Relaxed point defects in Bi10Mo3O24 (C2)

Each is one defect in a periodic cell, named by the atoms that it adds and removes. Nearby atoms may have rearranged, and its site needn't be the most stable one. Unless it was free, the lattice is the bulk crystal's, which may come from another functional.

One interstitial Cu atom (Bi20CuMo6O48, charge +1), loosely relaxed in r2SCAN:
75
Lattice="-0.8753 5.6584 8.6854 -0.8753 -5.6584 8.6854 11.8669 2.8292 -0.0284" pbc="T T T"
O 2.323 0.857 0.6
O 9.796 2.298 2.088
O 4.826 1.47 2.353
Bi 0.567 0.01 2.792
O 7.385 0.538 3.172
O 2.011 1.592 3.391
O 2.221 -1.404 3.658
Cu 4.47 2.066 4.097
Bi 7.251 2.61 4.137
O -0.427 -1.547 4.367
O -0.405 1.21 4.368
Bi 4.107 -0.607 4.801
Bi 1.259 -2.863 5.121
O 8.877 1.455 5.079
Bi 1.262 2.851 5.079
O 8.885 4.239 5.132
O 3.745 3.139 5.464
O 3.62 -2.57 5.553
O 6.163 1.523 5.729
O 6.093 4.323 5.845
Bi 10.535 2.855 5.912
O 5.928 -1.358 6.029
Bi 7.744 5.59 6.527
O 1.21 -0.436 6.593
Bi 7.682 -0.127 6.556
Bi 4.96 -3.035 7.119
Bi 5.08 2.819 7.092
O -0.534 -3.715 7.2
O -0.523 2.049 7.242
O 3.54 0.931 7.344
O 8.565 -2.012 7.975
Mo 2.255 -0.106 7.988
Mo 2.149 5.442 8.032
O 9.532 1.064 8.146
O 8.509 3.618 8.057
O 9.643 6.872 8.313
O 3.174 -1.549 8.501
Mo 10.902 0.04 8.615
O 3.188 4.127 8.645
O 6.879 1.274 8.717
Mo -0.87 2.963 8.719
O 6.941 6.948 8.743
O 0.393 -1.73 9.071
O 0.536 3.943 9.186
Mo 7.942 -3.008 9.323
O 1.599 0.793 9.374
Mo 7.957 2.555 9.359
O 6.683 -1.948 10.009
O 10.526 -0.905 10.062
O 10.582 4.81 10.095
Bi 5.164 -0.109 10.253
O 6.791 3.555 10.262
Bi 5.235 5.539 10.345
Bi 2.236 -2.876 10.547
O 9.091 2.08 10.659
Bi 2.451 2.742 10.852
Bi -0.309 0.023 11.463
O 4.111 1.426 11.539
O 4.052 -1.401 11.587
O 6.555 0.429 11.727
O 4.141 4.211 11.729
Bi 8.854 0.001 12.19
O 1.228 1.499 12.213
Bi 8.81 5.674 12.221
O 1.328 -1.327 12.333
Bi 6.003 2.363 12.646
O -1.301 -1.558 12.999
O -1.31 1.206 13.022
Bi 3.208 -0.361 13.258
O 7.929 1.397 13.691
O 7.997 4.317 13.802
O 5.202 1.375 14.422
Bi 9.533 2.851 14.538
O 0.247 -0.658 15.338
O 2.507 0.813 15.957

One interstitial Cu atom (Bi20CuMo6O48, charge +3), loosely relaxed in r2SCAN:
75
Lattice="-0.8753 5.6584 8.6854 -0.8753 -5.6584 8.6854 11.8669 2.8292 -0.0284" pbc="T T T"
O 2.507 0.791 0.555
O 9.935 2.197 1.991
O 5.025 1.482 2.74
Bi 0.508 0.023 2.789
O 7.358 0.369 3.111
O 2.081 1.511 3.468
O 2.166 -1.455 3.626
Bi 6.83 2.284 3.988
O -0.437 1.209 4.347
O 11.388 1.27 4.31
Bi 4.128 -0.517 4.679
O 8.753 1.392 5.011
Bi 1.291 2.851 5.044
Bi 1.229 -2.8 5.137
O 8.887 4.329 5.177
O 3.558 -2.436 5.634
O 5.983 1.307 5.727
O 3.611 3.31 5.698
O 6.009 -1.423 5.866
Bi 10.418 2.806 5.853
Bi 7.707 -0.117 6.503
O 6.025 4.245 6.452
O 1.015 -0.882 6.57
Bi 7.874 5.533 6.718
O 3.268 0.661 6.983
O -0.53 -3.646 7.133
Bi 4.961 -2.894 7.115
O -0.361 1.934 7.18
Bi 4.82 2.431 7.192
Mo 2.105 -0.351 7.914
O 8.435 -2.061 8.04
O 8.668 3.687 8.04
Mo 2.177 5.349 7.975
O 9.69 6.719 8.076
O 9.651 1.157 8.261
Mo -0.863 -2.758 8.639
O 3.228 -1.563 8.588
Mo -0.788 2.908 8.588
O 3.182 3.996 8.595
O 6.95 1.304 8.668
O 6.959 6.868 8.831
O 0.553 4.023 8.986
O 0.556 -1.787 9.085
O 1.525 0.748 9.152
Mo 7.939 2.654 9.302
Mo 7.894 -3.047 9.401
O 10.609 -0.915 10.019
O 6.675 3.68 10.001
O 10.696 4.857 10.044
Bi 5.273 -0.132 10.23
O 6.659 -2.066 10.263
Bi 5.146 5.518 10.252
Bi 2.421 -3.014 10.726
O 8.911 2.274 10.748
Bi 2.313 2.911 10.69
O 3.758 1.274 11.181
Bi -0.546 -0.026 11.335
O 3.861 -1.252 11.55
Cu 2.506 0.01 11.625
O 4.046 4.132 11.569
O 6.443 0.492 11.82
O 1.308 -1.333 12.05
O 1.245 1.3 11.985
Bi 8.779 -0.032 12.243
Bi 8.815 5.655 12.179
Bi 6.23 2.495 12.85
O 10.556 1.27 12.93
O 10.515 4.045 12.896
O 7.959 1.446 13.728
O 7.951 4.23 13.757
Bi 3.639 -0.387 14.063
O 5.237 1.395 14.48
Bi 9.614 2.862 14.506
O 0.283 -0.56 15.239
O 2.693 0.644 15.91

One interstitial Cu atom (Bi20CuMo6O48, charge -1), loosely relaxed in r2SCAN:
75
Lattice="-0.8753 5.6584 8.6854 -0.8753 -5.6584 8.6854 11.8669 2.8292 -0.0284" pbc="T T T"
O 2.914 0.53 0.758
O 10.022 2.165 1.934
O 5.097 1.516 2.849
Bi 0.585 -0.017 2.884
O 7.542 0.658 2.876
O 2.114 1.548 3.466
O 2.241 -1.391 3.713
Bi 6.925 2.48 3.933
O -0.409 -1.539 4.41
O -0.4 1.219 4.428
Bi 4.237 -0.36 4.689
O 8.767 1.43 5.019
Bi 1.297 2.81 5.069
O 8.883 4.344 5.132
Bi 1.42 -2.79 5.208
O 6.192 -1.192 5.292
O 3.646 3.251 5.48
O 3.665 -2.221 5.747
O 6.062 1.499 5.704
Bi 10.395 2.847 5.93
O 5.9 4.465 6.069
Bi 7.686 -0.077 6.403
Bi 7.675 5.672 6.512
O 1.05 -0.703 6.78
Bi 4.938 2.758 7.042
O 0.3 4.288 7.094
O 3.305 0.908 7.185
Bi 5.083 -2.74 7.293
O -0.44 1.781 7.4
O -0.01 -4.163 7.608
O 9.924 0.8 7.82
O 8.561 3.513 7.884
O 8.601 -2.061 8.029
Mo 2.167 -0.149 8.054
Mo 1.7 4.978 8.081
O 9.621 6.711 8.085
O 2.892 3.724 8.366
Mo -0.833 2.97 8.637
Mo -0.704 -2.948 8.711
O 3.264 -1.39 8.703
O 6.956 6.934 8.709
O 6.949 1.308 8.814
Mo 7.982 -3.05 9.346
O 0.578 -1.854 9.282
Mo 7.949 2.682 9.324
O 1.545 0.827 9.4
O 0.461 4.015 9.528
O 10.527 4.893 10.02
O 10.534 -0.902 10.132
O 6.83 3.8 10.129
O 6.8 -2.031 10.215
Bi 5.164 5.685 10.222
Bi 5.226 -0.057 10.348
O 9.143 2.177 10.529
Bi 2.538 -2.873 10.85
Bi 2.45 2.776 10.882
O 4.209 1.558 11.446
Bi -0.227 0.038 11.509
O 4.047 4.303 11.552
O 4.132 -1.382 11.694
O 6.56 0.415 11.863
Bi 8.798 0.011 12.224
Bi 8.908 5.7 12.209
O 1.368 -1.329 12.338
O 1.346 1.499 12.305
Bi 6.006 2.563 12.694
O -1.259 -1.5 12.976
O -1.228 1.237 13.041
Bi 3.22 -0.366 13.439
O 7.971 1.478 13.689
O 8.076 4.366 13.783
O 5.237 1.581 14.454
Bi 9.578 2.823 14.51
O 1.612 0.189 15.366
Cu 2.514 1.266 16.844

One interstitial Cu atom (Bi20CuMo6O48, charge -3), loosely relaxed in r2SCAN:
75
Lattice="-0.8753 5.6584 8.6854 -0.8753 -5.6584 8.6854 11.8669 2.8292 -0.0284" pbc="T T T"
O 1.98 0.666 0.785
Mo 8.758 2.513 0.799
O 10.098 2.087 1.894
O 7.699 1.136 2.575
Bi 0.587 -0.012 2.804
O 5.119 1.427 3.111
O 2.133 1.482 3.456
O 2.143 -1.432 3.691
Bi 6.91 2.566 4.055
O 11.35 1.214 4.416
O 11.423 4.009 4.353
Bi 4.161 -0.325 4.651
O 6.232 -1.024 4.983
O 8.653 1.378 5.049
Bi 1.314 2.776 5.108
O 8.858 4.283 5.094
Bi 1.409 -2.837 5.22
O 3.692 -2.256 5.662
O 3.586 3.31 5.658
O 6.044 1.563 5.878
Bi 10.381 2.823 5.892
O 5.885 4.516 6.161
Bi 7.543 -0.133 6.422
Bi 7.691 5.703 6.502
O 1.102 -0.676 6.717
O 0.568 4.448 6.965
Bi 5.123 -2.713 7.196
Bi 4.94 2.846 7.19
O -0.392 -3.855 7.321
O -0.303 1.729 7.313
O 3.316 0.93 7.358
O 8.631 3.553 7.862
O 9.75 6.617 7.944
Mo 2.141 -0.187 8.081
O 9.697 1.011 8.065
O 8.514 -2.18 8.169
Mo 1.717 5.186 8.213
Mo -0.802 2.818 8.614
O 3.017 4.025 8.638
O 6.972 6.872 8.611
Mo -0.859 -2.849 8.7
O 3.218 -1.476 8.672
O 6.946 1.38 8.861
O 0.516 -1.843 9.2
Mo 8.114 2.643 9.315
O 1.477 0.736 9.447
O 0.484 3.803 9.463
O 10.432 4.726 9.933
O 10.475 -0.902 10.106
O 7.127 3.795 10.206
Bi 5.138 5.778 10.213
O 6.775 -1.984 10.304
Bi 5.209 -0.092 10.344
O 9.241 2.058 10.577
Bi 2.655 -3.179 10.656
Bi 2.428 2.772 10.862
O 4.258 1.609 11.367
Bi -0.218 -0.028 11.535
O 3.827 4.38 11.49
O 4.068 -1.392 11.67
O 6.541 0.388 11.859
Bi 8.828 -0.03 12.184
Bi 8.839 5.686 12.249
O 1.357 1.446 12.347
O 1.306 -1.299 12.503
Bi 6.085 2.529 12.595
O -1.273 -1.601 12.985
O -1.24 1.179 13.035
Bi 3.137 -0.399 13.41
O 7.992 1.464 13.621
O 8.067 4.331 13.856
O 5.338 1.665 14.403
Bi 9.589 2.793 14.525
O 1.638 0.587 15.591
Cu 2.787 1.245 16.969

One interstitial Cu atom (Bi20CuMo6O48, charge -2, atomic moments summing to 0.9 μB), loosely relaxed in r2SCAN:
75
Lattice="-0.8753 5.6584 8.6854 -0.8753 -5.6584 8.6854 11.8669 2.8292 -0.0284" pbc="T T T"
O 3.096 0.637 0.795
O 10.062 2.12 1.908
O 7.547 0.722 2.827
Bi 0.568 -0.036 2.909
O 5.078 1.507 2.894
O 2.084 1.554 3.487
O 2.226 -1.377 3.712
Bi 6.882 2.487 3.964
O -0.428 -1.545 4.41
O -0.438 1.208 4.442
Bi 4.222 -0.329 4.667
O 8.751 1.418 5.018
Bi 1.271 2.833 5.126
Bi 1.477 -2.831 5.189
O 6.198 -1.14 5.193
O 8.853 4.331 5.155
O 3.625 3.248 5.482
O 3.68 -2.213 5.721
O 6.05 1.543 5.753
Bi 10.394 2.826 5.939
O 5.798 4.538 6.241
Bi 7.651 -0.068 6.379
Bi 7.648 5.69 6.529
O 1.01 -0.758 6.804
O 0.33 4.257 7.048
Bi 4.818 2.804 7.138
O 3.234 0.902 7.162
Bi 5.111 -2.713 7.275
O -0.357 1.748 7.393
O 10.059 0.609 7.663
O 0.097 -4.427 7.838
O 8.599 3.473 7.893
Mo 2.144 -0.184 8.049
O 9.641 6.657 8.018
O 8.646 -2.072 8.054
Mo 1.632 5.137 8.101
O 2.947 3.837 8.383
Mo -0.782 2.972 8.599
Mo -0.669 -3.07 8.733
O 3.26 -1.423 8.667
O 6.971 6.956 8.672
O 6.974 1.285 8.819
O 0.587 -1.948 9.294
Mo 7.923 2.688 9.326
Mo 8 -3.053 9.357
O 1.547 0.759 9.432
O 0.446 4.059 9.522
O 10.585 4.905 9.997
O 6.777 3.818 10.078
O 6.847 -2.021 10.243
O 10.453 -0.866 10.17
Bi 5.132 5.722 10.196
Bi 5.194 -0.081 10.371
O 9.103 2.202 10.549
Bi 2.467 2.841 10.777
Bi 2.516 -2.895 10.885
O 4.248 1.636 11.332
Bi -0.209 0.06 11.51
O 4.01 4.341 11.519
O 4.129 -1.378 11.721
O 6.536 0.416 11.882
Bi 8.777 -0.011 12.244
Bi 8.896 5.693 12.216
O 1.35 1.517 12.259
O 1.327 -1.304 12.392
Bi 6.019 2.572 12.651
O -1.297 -1.516 12.986
O -1.218 1.225 13.051
Bi 3.155 -0.335 13.527
O 7.967 1.477 13.697
O 8.067 4.354 13.775
O 5.259 1.617 14.424
Bi 9.585 2.782 14.507
O 1.632 0.301 15.265
Cu 2.607 1.219 16.737

One interstitial Cu atom (Bi20CuMo6O48, atomic moments summing to 0.7 μB), loosely relaxed in r2SCAN:
75
Lattice="-0.8753 5.6584 8.6854 -0.8753 -5.6584 8.6854 11.8669 2.8292 -0.0284" pbc="T T T"
O 2.599 0.611 0.767
O 9.938 2.202 1.852
Bi 0.639 0.01 2.829
O 5.07 1.547 2.758
O 7.435 0.449 3.064
O 2.197 1.504 3.556
O 2.168 -1.32 3.786
Bi 6.896 2.469 3.93
O 11.419 1.29 4.28
O -0.349 1.21 4.356
Bi 4.09 -0.399 4.847
O 8.806 1.44 4.988
Bi 1.385 2.819 5.145
O 8.938 4.362 5.082
Bi 1.211 -2.863 5.19
O 3.588 -2.457 5.55
O 6.104 4.333 5.565
O 6.098 1.449 5.669
O 3.652 3.344 5.668
Bi 10.408 2.785 5.813
O 5.876 -1.256 6.141
Bi 7.726 5.576 6.447
Bi 7.694 -0.064 6.53
O 2.496 0.552 6.75
O 0.456 -1.259 7.041
Bi 4.929 -2.978 7.069
Bi 5.18 2.85 7.093
O -0.328 -3.814 7.39
O -0.023 1.414 7.653
O 9.93 6.388 7.751
O 8.518 -2.165 7.9
O 9.684 1.078 8.019
O 8.506 3.604 7.997
Mo 1.733 -0.436 8.1
Cu 2.832 1.93 8.101
Mo 2.203 5.274 8.07
O 3.021 -1.586 8.39
Mo -0.756 -2.623 8.616
O 3.177 3.797 8.579
O 6.969 1.228 8.732
Mo -0.72 2.678 8.7
O 6.939 6.893 8.778
O 0.573 3.792 9.205
Mo 7.87 -3.009 9.315
Mo 7.932 2.608 9.343
O 0.515 -1.544 9.487
O 1.91 0.739 9.534
O 10.625 -0.709 9.995
O 6.679 -1.929 10.082
Bi 5.12 -0.002 10.243
O 6.718 3.592 10.208
O 10.512 4.798 10.152
Bi 5.142 5.55 10.351
O 9.1 2.175 10.61
Bi 2.464 -2.89 10.847
Bi 2.458 2.767 11.03
O 4.186 1.514 11.536
O 4.066 -1.378 11.596
Bi -0.285 -0.024 11.572
O 6.6 0.552 11.632
O 4.118 4.281 11.789
Bi 8.887 0.034 12.193
Bi 8.804 5.629 12.211
O 1.232 1.48 12.306
O 1.372 -1.415 12.356
Bi 6.043 2.44 12.631
O -1.295 -1.538 13.08
O 10.531 4.05 13.07
Bi 3.296 -0.4 13.397
O 7.917 1.438 13.674
O 7.966 4.312 13.811
O 5.187 1.452 14.384
Bi 9.522 2.823 14.596
O 0.191 -0.65 15.424
O 2.611 0.58 15.988

One interstitial Cu atom (Bi20CuMo6O48, charge +2, atomic moments summing to 0.9 μB), loosely relaxed in r2SCAN:
75
Lattice="-0.8753 5.6584 8.6854 -0.8753 -5.6584 8.6854 11.8669 2.8292 -0.0284" pbc="T T T"
O 2.513 0.791 0.569
O 9.968 2.154 1.958
Bi 0.54 0.008 2.788
O 5.032 1.476 2.755
O 7.374 0.382 3.091
O 2.122 1.47 3.503
O 2.183 -1.422 3.644
Bi 6.843 2.297 3.972
O -0.433 1.194 4.327
O 11.412 1.256 4.288
Bi 4.089 -0.496 4.671
O 8.772 1.39 5.001
Bi 1.302 2.872 5.027
Bi 1.257 -2.851 5.087
O 8.91 4.336 5.185
O 3.564 -2.442 5.613
O 5.999 1.309 5.716
O 3.617 3.287 5.685
Bi 10.439 2.798 5.841
O 6.005 -1.419 5.881
O 6.031 4.223 6.377
Bi 7.704 -0.129 6.501
O 1.031 -0.829 6.587
Bi 7.847 5.535 6.693
O 3.296 0.676 7.029
Bi 4.957 -2.906 7.099
O -0.545 -3.646 7.164
O -0.396 1.91 7.196
Bi 4.854 2.435 7.192
Mo 2.108 -0.333 7.933
O 8.445 -2.063 8.029
O 8.646 3.691 8.037
Mo 2.177 5.366 7.974
O 9.672 6.714 8.063
O 9.648 1.174 8.278
O 3.222 -1.567 8.599
Mo -0.808 2.9 8.591
O 3.186 4.003 8.571
Mo -0.864 -2.741 8.656
O 6.95 1.307 8.662
O 6.958 6.853 8.808
O 0.544 4.006 8.974
O 0.561 -1.77 9.091
O 1.517 0.768 9.175
Mo 7.936 2.65 9.302
Mo 7.918 -3.075 9.382
O 10.618 -0.893 10.042
O 6.67 3.677 10.004
O 10.663 4.851 10.044
O 6.71 -2.106 10.272
Bi 5.243 -0.145 10.265
Bi 5.145 5.523 10.253
Bi 2.335 2.89 10.676
Bi 2.431 -2.987 10.776
O 8.906 2.27 10.751
O 3.833 1.339 11.11
Bi -0.535 -0.016 11.365
O 3.924 -1.289 11.619
Cu 2.487 0.03 11.622
O 4.043 4.17 11.583
O 6.453 0.473 11.834
O 1.173 1.413 12.002
O 1.245 -1.386 12.109
Bi 8.778 -0.028 12.235
Bi 8.822 5.649 12.178
Bi 6.19 2.476 12.822
O 10.494 4.034 12.927
O 10.503 1.28 12.969
O 7.927 1.45 13.729
O 7.931 4.225 13.747
Bi 3.63 -0.413 13.996
O 5.213 1.391 14.453
Bi 9.58 2.851 14.527
O 0.279 -0.544 15.236
O 2.674 0.659 15.9

One interstitial Cl atom (Bi20ClMo6O48, charge -1), loosely relaxed in r2SCAN:
75
Lattice="-0.8753 5.6584 8.6854 -0.8753 -5.6584 8.6854 11.8669 2.8292 -0.0284" pbc="T T T"
O 2.466 0.724 0.701
Mo 8.702 2.379 0.655
O 9.75 1.875 2.062
O 4.987 1.359 2.741
Bi 0.545 -0.119 2.838
O 7.306 0.21 3.253
O 2.115 1.387 3.536
O 2.18 -1.497 3.593
Bi 6.812 2.261 3.981
O 11.411 3.989 4.289
O -0.419 -1.593 4.364
Bi 4.011 -0.486 4.669
O 8.774 1.411 5.007
O 8.832 4.312 5.115
Bi 1.315 2.693 5.186
O 3.543 -2.443 5.592
O 3.565 3.2 5.723
O 5.968 1.359 5.778
Bi 10.317 2.834 5.838
O 5.998 4.31 5.838
O 5.889 -1.362 5.875
O 2.179 0.454 6.335
Bi 7.663 5.582 6.484
Bi 7.637 -0.3 6.575
Bi 4.984 -2.968 7.031
Bi 5.066 2.78 7.126
O -0.353 -3.799 7.237
O -0.584 2.018 7.228
O 0.534 -1.25 7.435
O 7.743 -2.459 7.692
O 9.731 1.216 7.977
O 8.405 3.593 7.957
Mo 2.181 5.388 8.04
Mo 2.351 0.052 8.075
O 9.563 6.847 8.229
Mo -0.56 -2.38 8.275
O 3.102 -1.498 8.51
O 3.766 1.102 8.465
O 6.99 1.143 8.744
O 3.176 4.052 8.665
Mo 10.89 5.73 8.683
O 6.875 6.581 8.966
O 1.261 0.675 9.327
Mo 7.947 2.527 9.311
O 0.417 3.842 9.264
Cl 9.676 -1.35 9.556
O 0.066 -2.377 9.945
O 10.408 4.718 10.036
O 6.639 -2.302 10.226
O 6.714 3.474 10.191
Bi 5.159 -0.246 10.283
Bi 5.131 5.406 10.35
O 9.103 2.11 10.596
Bi 2.347 -3.014 10.823
Bi 2.451 2.595 10.806
Bi -0.311 -0.139 11.525
O 4.136 1.314 11.465
O 4.082 -1.527 11.703
O 6.579 0.417 11.699
O 4.018 4.046 11.668
Bi 8.831 0.001 12.23
O 1.262 1.391 12.246
Bi 8.772 5.631 12.226
O 1.356 -1.494 12.363
Bi 5.969 2.34 12.586
O -1.315 -1.573 13.065
O -1.28 1.136 13.064
Bi 3.203 -0.504 13.393
O 7.882 1.421 13.694
Bi 0.402 2.707 13.796
O 8.027 4.258 13.87
O 5.109 1.359 14.332
Bi 9.551 2.767 14.554
O 0.19 -0.733 15.422
O 2.514 0.749 15.911

One interstitial Cl atom (Bi20ClMo6O48, charge +1), loosely relaxed in r2SCAN:
75
Lattice="-0.8753 5.6584 8.6854 -0.8753 -5.6584 8.6854 11.8669 2.8292 -0.0284" pbc="T T T"
Mo 8.639 2.316 0.623
O 2.408 0.713 0.704
O 9.809 1.84 1.881
Bi 0.584 -0.088 2.742
O 4.982 1.345 2.783
O 7.353 0.311 3.223
O 2.215 -1.455 3.544
O 2.148 1.355 3.595
Bi 6.735 2.329 3.944
O 11.289 4.155 4.114
O -0.37 -1.447 4.29
Bi 4.018 -0.444 4.639
O 8.788 1.434 5.04
O 8.882 4.421 5.008
Bi 1.303 -2.868 5.085
Bi 1.385 2.659 5.24
O 3.527 -2.396 5.578
Bi 10.353 2.894 5.707
O 5.996 1.371 5.8
O 3.566 3.214 5.764
O 5.974 4.306 5.796
O 5.951 -1.363 5.907
O 2.236 0.457 6.4
Bi 7.623 5.577 6.502
Bi 7.613 -0.163 6.567
O 0.968 4.876 6.899
Bi 4.916 -2.946 7.036
Bi 5.107 2.813 7.148
O -0.436 1.818 7.317
O 11.016 -0.847 7.417
O 0.674 -1.371 7.504
O 8.121 -2.439 7.802
O 8.179 3.621 7.801
Mo 2.191 5.436 8.038
Mo 2.427 0.047 8.14
O 9.558 6.55 8.075
O 9.855 1.66 8.301
Mo -0.585 -2.226 8.406
O 3.241 -1.483 8.545
O 3.805 1.135 8.555
O 3.144 4.099 8.707
Mo 10.739 5.403 8.72
O 6.837 6.538 8.781
O 7.118 1.381 8.973
O 1.317 0.593 9.413
Mo 8.16 2.719 9.39
O 0.078 3.44 9.704
O 9.915 4.213 9.801
Cl 9.167 -0.916 9.995
O 0.027 -2.449 10.051
O 6.481 -2.456 10.168
Bi 5.237 -0.242 10.306
O 7.006 3.725 10.31
Bi 5.174 5.387 10.359
Bi 2.465 2.555 10.814
Bi 2.35 -2.993 10.872
O 9.068 1.984 10.926
O 4.212 1.275 11.51
Bi -0.37 -0.146 11.608
O 4.09 -1.526 11.687
O 4.094 4.025 11.7
O 6.688 0.353 11.791
Bi 8.836 0.197 12.298
O 1.251 1.426 12.267
Bi 8.729 5.638 12.255
O 1.332 -1.504 12.416
Bi 5.959 2.392 12.622
O -1.307 1.151 13.148
O 10.523 1.215 13.107
Bi 3.228 -0.47 13.388
O 7.9 1.511 13.737
O 7.945 4.318 13.878
O 5.08 1.399 14.329
Bi 9.458 2.88 14.684
O 2.462 0.81 15.829

One interstitial Cl atom (Bi20ClMo6O48, atomic moments summing to 0.9 μB), loosely relaxed in r2SCAN:
75
Lattice="-0.8753 5.6584 8.6854 -0.8753 -5.6584 8.6854 11.8669 2.8292 -0.0284" pbc="T T T"
O 2.483 0.773 0.708
O 10.121 2.002 1.936
Bi 0.535 -0.045 2.854
O 4.736 1.146 2.995
O 7.405 0.438 3.134
O 2.006 1.515 3.58
O 2.23 -1.387 3.688
Bi 7.017 2.426 4.069
O 11.418 1.253 4.375
O 11.369 3.997 4.353
Bi 4.085 -0.391 4.702
O 8.805 1.45 5.008
O 8.798 4.247 5.111
Bi 1.259 -2.874 5.158
Bi 1.241 2.849 5.169
O 3.51 -2.348 5.646
O 3.545 3.311 5.64
O 6.041 1.431 5.698
Bi 10.416 2.809 5.918
O 5.979 4.3 5.936
O 5.951 -1.32 5.994
Bi 7.759 -0.139 6.528
Bi 7.701 5.549 6.49
O 0.936 -0.681 6.771
Bi 4.983 -3 6.948
O 3.259 0.938 7.109
Bi 4.949 2.726 7.074
O -0.299 -3.754 7.263
O -0.397 1.931 7.271
O 8.963 -1.85 7.799
O 8.497 3.518 7.946
Mo 2.084 -0.086 7.988
O 9.605 0.979 8.093
Mo 2.193 5.421 8.054
O 9.879 6.919 8.081
O 7.261 7.326 8.539
O 3.047 -1.399 8.619
Mo 10.879 -0.133 8.659
Mo -0.782 2.921 8.688
O 3.26 4.118 8.657
O 6.892 1.198 8.762
Mo 8.397 -2.858 9.239
Mo 7.945 2.526 9.312
O 0.619 3.837 9.296
O 0.262 -1.971 9.429
O 1.45 0.862 9.358
Cl 4.907 -3.239 9.694
O 10.34 -1.202 10.001
O 10.461 4.81 10.008
O 7.358 -1.718 10.088
O 6.783 3.57 10.181
Bi 5.205 -0.241 10.305
Bi 5.139 5.409 10.428
O 9.071 2.074 10.611
Bi 2.351 -2.979 10.884
Bi 2.43 2.711 10.856
O 4.232 1.445 11.278
Bi -0.294 -0.025 11.48
O 4.083 -1.477 11.74
O 6.552 0.353 11.795
O 4.146 4.073 11.839
Bi 8.828 -0.054 12.206
O 1.267 1.478 12.236
Bi 8.857 5.65 12.164
O 1.323 -1.365 12.369
Bi 6.034 2.337 12.543
O -1.292 -1.56 12.972
O -1.293 1.218 12.994
Bi 3.196 -0.44 13.401
O 7.926 1.379 13.724
O 8.005 4.316 13.756
O 5.157 1.346 14.279
Bi 9.521 2.851 14.544
O 0.173 -0.719 15.468
O 2.478 0.791 15.856

One interstitial Na atom (Bi20Mo6NaO48, charge -1), loosely relaxed in r2SCAN:
75
Lattice="-0.8753 5.6584 8.6854 -0.8753 -5.6584 8.6854 11.8669 2.8292 -0.0284" pbc="T T T"
Mo 9.208 2.329 0.611
O 2.381 0.74 0.797
O 10.546 1.608 1.616
O 5.118 1.664 2.605
Bi 0.679 -0.021 2.8
O 7.435 0.516 3.059
O 2.277 -1.443 3.632
O 2.134 1.503 3.593
Bi 6.906 2.499 3.858
O 11.38 4.014 4.297
O -0.408 -1.578 4.373
Bi 4.092 -0.396 4.693
O 8.8 1.476 4.961
Bi 1.316 -2.859 5.099
Bi 1.314 2.846 5.161
O 8.835 4.314 5.172
O 3.565 3.171 5.461
O 6.037 1.449 5.587
O 3.474 -2.168 5.83
O 5.936 -1.311 5.842
Bi 10.422 2.82 5.86
O 5.881 4.366 5.924
Bi 7.635 -0.018 6.359
Bi 7.64 5.599 6.57
O 0.948 -0.745 6.753
Bi 4.888 2.71 6.976
O 3.299 0.745 7.123
Bi 4.971 -2.788 7.175
O -0.188 -3.851 7.282
O -0.422 1.947 7.37
O 8.62 3.6 7.933
O 9.578 6.705 7.857
O 8.555 -2.11 7.998
Mo 2.117 -0.263 8.01
O 9.706 0.854 7.995
Mo 2.137 5.524 8.053
O 3.204 4.193 8.537
Mo -0.792 -2.911 8.647
O 3.121 -1.592 8.685
O 6.905 1.42 8.657
Mo 10.897 5.733 8.7
O 7.024 6.87 8.848
O 0.444 -1.834 9.311
O 1.482 0.724 9.318
Mo 7.935 2.726 9.305
O 0.405 3.867 9.261
Na 8.114 -0.348 9.483
O 10.434 -1.055 9.961
Bi 5.012 -0.024 10.024
O 10.418 4.64 10.013
O 6.83 3.823 10.146
Bi 5.176 5.627 10.26
O 9.048 2.052 10.503
O 7.594 -2.325 10.553
Bi 2.429 -2.81 10.886
Bi 2.602 2.596 10.856
Bi -0.345 -0.008 11.451
O 6.454 0.59 11.542
O 3.985 -1.234 11.633
O 4.126 4.317 11.614
O 1.13 1.498 12.1
Bi 8.879 5.627 12.209
Bi 8.794 -0.024 12.341
O 3.869 1.662 12.292
O 1.238 -1.349 12.375
Bi 5.893 2.399 12.682
O 10.509 3.999 12.98
O 10.472 1.264 13.059
Bi 3.214 -0.302 13.413
O 7.836 1.397 13.739
O 7.99 4.335 13.803
Bi 9.504 2.796 14.536
O 5.212 1.475 14.562
O 0.211 -0.651 15.398
O 2.404 1.011 16.005
